Relaxed surfaces of Hf3N6Zr4Au2 (R-3m)

Miller indices refer to the conventional cell with roughly a = 3.2 Å, c = 67.7 Å. A slab's termination, or an adsorbate's site, needn't be the most stable one. Unless it was free, the lattice is the bulk crystal's, which may come from another functional.

A (0001) slab (2 Au, 3 Hf, 6 N and 4 Zr atoms), relaxed in RPBE:
15
Lattice="3.2334 0 0 -1.6167 2.8002 0 0 0 35.6482" pbc="T T F"
Au 0 0 7.533
Zr 1.617 0.933 9.741
N 0 1.867 11.14
Hf 0 0 12.394
N 1.617 0.933 13.681
Zr 0 1.867 15.123
N 1.617 0.933 16.565
Hf 0 0 17.824
N 0 1.867 19.083
Zr 1.617 0.933 20.525
N 0 1.867 21.968
Hf 0 0 23.254
N 1.617 0.933 24.508
Zr 0 1.867 25.907
Au 0 0 28.115

A (0001) slab with F added as an adsorbate (8 Au, 1 F, 12 Hf, 24 N and 16 Zr atoms), relaxed in RPBE with the first 32 atoms held:
61
Lattice="6.4669 0 0 -3.2334 5.6005 0 0 0 35.6482" pbc="T T F"
Au 0 0 6.283
Au 3.233 0 6.283
Au -1.617 2.8 6.283
Au 1.617 2.8 6.283
Zr 1.617 0.933 8.491
Zr 4.85 0.933 8.491
Zr 0 3.734 8.491
Zr 3.233 3.734 8.491
N 0 1.867 9.89
N 3.233 1.867 9.89
N -1.617 4.667 9.89
N 1.617 4.667 9.89
Hf 0 0 11.144
Hf 3.233 0 11.144
Hf -1.617 2.8 11.144
Hf 1.617 2.8 11.144
N 1.617 0.933 12.431
N 4.85 0.933 12.431
N 0 3.734 12.431
N 3.233 3.734 12.431
Zr 0 1.867 13.873
Zr 3.233 1.867 13.873
Zr -1.617 4.667 13.873
Zr 1.617 4.667 13.873
N 1.617 0.933 15.315
N 4.85 0.933 15.315
N 0 3.734 15.315
N 3.233 3.734 15.315
Hf 0 0 16.574
Hf 3.233 0 16.574
Hf -1.617 2.8 16.574
Hf 1.617 2.8 16.574
N 0 1.867 17.834
N 3.233 1.867 17.834
N -1.617 4.667 17.834
N 1.617 4.667 17.834
Zr 1.617 0.933 19.273
Zr 4.85 0.933 19.273
Zr 0 3.734 19.275
Zr 3.233 3.734 19.273
N 0 1.868 20.716
N 3.233 1.867 20.715
N -1.616 4.666 20.716
N 1.616 4.666 20.716
Hf 0 0 21.998
Hf 3.233 0.004 22.013
Hf 1.621 2.798 22.013
Hf 4.846 2.798 22.013
N 1.615 0.932 23.267
N 4.852 0.932 23.267
N 0 3.734 23.259
N 3.233 3.736 23.267
Zr 0 1.861 24.637
Zr -1.622 4.67 24.637
Zr 1.622 4.67 24.637
Zr 3.233 1.867 24.695
Au 0 0 26.836
Au -1.588 2.817 26.839
Au 1.588 2.817 26.839
Au 0 5.567 26.839
F 0 3.734 28.507

A (0001) slab with F added as an adsorbate (8 Au, 1 F, 12 Hf, 24 N and 16 Zr atoms), relaxed in RPBE with the first 32 atoms held:
61
Lattice="6.4669 0 0 -3.2334 5.6005 0 0 0 35.6482" pbc="T T F"
Au 0 0 6.283
Au 3.233 0 6.283
Au -1.617 2.8 6.283
Au 1.617 2.8 6.283
Zr 1.617 0.933 8.491
Zr 4.85 0.933 8.491
Zr 0 3.734 8.491
Zr 3.233 3.734 8.491
N 0 1.867 9.89
N 3.233 1.867 9.89
N -1.617 4.667 9.89
N 1.617 4.667 9.89
Hf 0 0 11.144
Hf 3.233 0 11.144
Hf -1.617 2.8 11.144
Hf 1.617 2.8 11.144
N 1.617 0.933 12.431
N 4.85 0.933 12.431
N 0 3.734 12.431
N 3.233 3.734 12.431
Zr 0 1.867 13.873
Zr 3.233 1.867 13.873
Zr -1.617 4.667 13.873
Zr 1.617 4.667 13.873
N 1.617 0.933 15.315
N 4.85 0.933 15.315
N 0 3.734 15.315
N 3.233 3.734 15.315
Hf 0 0 16.574
Hf 3.233 0 16.574
Hf -1.617 2.8 16.574
Hf 1.617 2.8 16.574
N 0 1.867 17.833
N 3.233 1.867 17.833
N -1.617 4.667 17.833
N 1.617 4.667 17.833
Zr 1.617 0.933 19.272
Zr 4.85 0.933 19.272
Zr 0 3.734 19.272
Zr 3.233 3.734 19.272
N 0 1.867 20.713
N 3.233 1.865 20.714
N -1.615 4.668 20.714
N 1.615 4.668 20.714
Hf 3.233 0 22.019
Hf 1.619 2.802 22.003
Hf 4.848 2.802 22.003
Hf 3.233 5.598 22.003
N 1.616 0.934 23.26
N 4.85 0.934 23.26
N 0 3.733 23.26
N 3.233 3.734 23.266
Zr 0 1.867 24.603
Zr 3.233 1.883 24.658
Zr -1.63 4.659 24.658
Zr 1.63 4.659 24.658
Au 3.233 0 26.842
Au 0 0.067 26.831
Au -1.559 2.767 26.831
Au 1.559 2.767 26.831
F 0 1.867 28.561

A (0001) slab with F added as an adsorbate (8 Au, 1 F, 12 Hf, 24 N and 16 Zr atoms), relaxed in RPBE with the first 32 atoms held:
61
Lattice="6.4669 0 0 -3.2334 5.6005 0 0 0 35.6482" pbc="T T F"
Au 0 0 6.283
Au 3.233 0 6.283
Au -1.617 2.8 6.283
Au 1.617 2.8 6.283
Zr 1.617 0.933 8.491
Zr 4.85 0.933 8.491
Zr 0 3.734 8.491
Zr 3.233 3.734 8.491
N 0 1.867 9.89
N 3.233 1.867 9.89
N -1.617 4.667 9.89
N 1.617 4.667 9.89
Hf 0 0 11.144
Hf 3.233 0 11.144
Hf -1.617 2.8 11.144
Hf 1.617 2.8 11.144
N 1.617 0.933 12.431
N 4.85 0.933 12.431
N 0 3.734 12.431
N 3.233 3.734 12.431
Zr 0 1.867 13.873
Zr 3.233 1.867 13.873
Zr -1.617 4.667 13.873
Zr 1.617 4.667 13.873
N 1.617 0.933 15.315
N 4.85 0.933 15.315
N 0 3.734 15.315
N 3.233 3.734 15.315
Hf 0 0 16.574
Hf 3.233 0 16.574
Hf -1.617 2.8 16.574
Hf 1.617 2.8 16.574
N 0 1.867 17.833
N 3.234 1.867 17.832
N -1.617 4.667 17.833
N 1.617 4.667 17.833
Zr 1.617 0.934 19.273
Zr 4.85 0.934 19.273
Zr 0 3.734 19.271
Zr 3.234 3.734 19.273
N 0.001 1.868 20.711
N 3.234 1.868 20.714
N -1.615 4.668 20.711
N 1.616 4.668 20.712
Hf 0.001 0.001 22.007
Hf -1.615 2.803 22.004
Hf 1.616 2.803 22.006
Hf 0.001 5.599 22.007
N 1.617 0.936 23.257
N 4.851 0.936 23.257
N 0 3.734 23.266
N 3.235 3.734 23.259
Zr 0 1.854 24.637
Zr 3.235 1.868 24.633
Zr -1.63 4.676 24.641
Zr 1.635 4.678 24.643
Au 0.012 0.024 26.838
Au -1.607 2.81 26.832
Au 1.608 2.81 26.831
Au 0.003 5.586 26.832
F 0.103 0.208 28.908
